Sr2BiBr (R-3m)

Sr2BiBr was built from Sr2SbBr (R-3m; itself a constructed crystal) by replacing Sb by Bi.

Structure relaxed by HSE06 in the program VASP. Also run on that structure: RPA@r2SCAN (VASP). Relaxed separately: r2SCAN (VASP).

Computing times, on virtual CPUs of a shared Intel Xeon server
Method | k-points | One run
HSE06 (VASP) | 3×3×3 | not given
r2SCAN (VASP) | 6×6×6 | not given
TASK (GPAW) | 6×6×6 | 5.4 min on 2 CPUs
mBEEF (VASP) | 6×6×6 | not given
r2SCAN50 (VASP) | 4×4×4 | not given
RPA@r2SCAN (VASP) | n/a | not given
One run is the wall time to compute the 4-atom cell from scratch, at fixed geometry with those k-points, plus any analysis of its bands, orbitals and charges, which differs between methods. Semilocal runs correct the energies, forces and stresses of HSE06 (VASP) for a coarse k-mesh, and a single run's time leaves them out. The RPA's time for a cell covers about twenty starts of its program, on the primitive cell and several k-meshes, which count as one run.

Spin-orbit coupling is left out of the properties listed below, though the crystal holds Bi. The formation energy's elemental references include the Br2 molecule. The RPA's numerical error is about 5 meV per atom in a crystal with a clear gap and 15 in one without, or at times three times that, so it doesn't resolve smaller differences. The HSE06 k-mesh is coarse, which can put its gap about 0.05 eV off.

The crystal is trigonal (R-3m). Its primitive cell in fractional coordinates:
a, b, c = 4.866, 4.866, 7.986 Å; α, β, γ = 107.74°, 107.74°, 60°
Br 0.5 0.5 0.5
Sr 0.2574 0.2574 0.7723
Sr 0.7426 0.7426 0.2277
Bi 0 0 0

At 0 K, the machine-learned potential PET-OMat-S finds no imaginary vibration in a supercell of 32 atoms.

Property | HSE06 | r2SCAN | RPA@r2SCAN
Band gap (eV) | 1.19 | 1.00 | n/a
Formation energy (eV/atom) | −1.526 | −1.644 | −1.599
Volume per atom (Å³) | 38.32 | 38.01 | n/a
Harmonic-mean electron mass (m_e) | n/a | 0.206 | n/a
Harmonic-mean hole mass (m_e) | n/a | 0.41 | n/a

In HSE06 the gap is direct; the valence edge is mainly Bi p; the conduction edge is mainly Bi s, Br s and Sr s. r2SCAN50 typically makes a semiconductor's gap 2.2 eV too wide. The hybrid r2SCAN50 in the program VASP disagrees on the band gap, giving 3.05 eV. TASK in the program GPAW disagrees on the band gap, giving 2.31 eV.